Relaxed point defects in MnFe7 (I4/mmm)

Each is one defect in a periodic cell, named by the atoms that it adds and removes. Nearby atoms may have rearranged, and its site needn't be the most stable one. Unless it was free, the lattice is the bulk crystal's, which may come from another functional.

One interstitial Be atom (BeFe63Mn9, net moment 200.7 μB), relaxed in r2SCAN with the lattice free:
73
Lattice="-6.1109 -6.1109 5.9477 -6.1109 6.1109 5.9478 -6.1109 6.1109 -5.9477" pbc="T T T"
Fe -6.117 6.116 -3.338
Fe -8.147 4.086 -3.034
Fe -4.087 4.086 -3.034
Fe -8.147 8.147 -3.034
Fe -6.117 3.978 -1.691
Fe -8.255 6.116 -1.691
Fe -8.129 2.083 -1.532
Fe -4.104 2.083 -1.532
Fe -10.15 4.104 -1.532
Fe -10.15 8.129 -1.532
Be -6.117 6.116 -1.286
Fe -6.117 2.049 -0.012
Fe -10.163 2.07 -0.026
Fe -2.071 2.07 -0.026
Mn -8.039 4.195 -0.008
Mn -4.195 4.195 -0.008
Fe -10.184 6.116 -0.012
Mn -8.039 8.038 -0.007
Fe -10.163 10.163 -0.025
Fe -6.117 6.116 0.676
Fe -10.147 0.006 1.443
Fe -2.087 0.006 1.443
Fe -12.228 2.087 1.443
Fe -12.228 10.146 1.443
Fe -6.117 0.006 1.523
Fe -8.143 2.071 1.503
Fe -4.091 2.071 1.503
Fe -10.162 4.091 1.503
Fe -12.228 6.116 1.523
Fe -10.162 8.142 1.504
Fe -6.117 3.958 1.69
Fe -8.275 6.116 1.69
Fe -8.12 0.006 2.903
Fe -4.114 0.006 2.903
Fe -10.198 2.036 2.914
Fe -12.228 4.113 2.903
Fe -12.228 8.12 2.903
Fe -6.117 -1.982 3.023
Fe -6.117 1.993 3.023
Fe -8.175 4.058 3.015
Fe -4.059 4.058 3.015
Fe -14.215 6.116 3.023
Fe -10.24 6.116 3.023
Fe -8.175 8.175 3.015
Fe -6.117 6.116 3.122
Fe -10.089 0.006 4.256
Fe -12.228 2.144 4.256
Fe -6.117 -4.03 4.432
Fe -8.195 -2.007 4.416
Fe -6.117 0.005 4.397
Fe -8.195 2.018 4.416
Fe -14.24 4.038 4.416
Fe -10.215 4.038 4.416
Fe -6.117 4.041 4.432
Fe -16.263 6.116 4.432
Fe -12.228 6.116 4.397
Fe -8.192 6.116 4.432
Mn -6.117 -1.986 5.925
Fe -8.16 0.005 5.936
Mn -10.306 1.927 5.94
Mn -6.117 1.997 5.925
Fe -12.228 4.073 5.936
Fe -8.182 4.052 5.922
Mn -14.219 6.116 5.925
Mn -10.237 6.116 5.925
Mn -6.117 6.116 5.899
Fe -8.183 -2.02 7.451
Fe -8.183 2.031 7.451
Fe -14.254 4.05 7.451
Fe -10.202 4.05 7.451
Fe -10.069 0.005 7.637
Fe -12.228 2.164 7.637
Fe -10.169 2.064 8.963
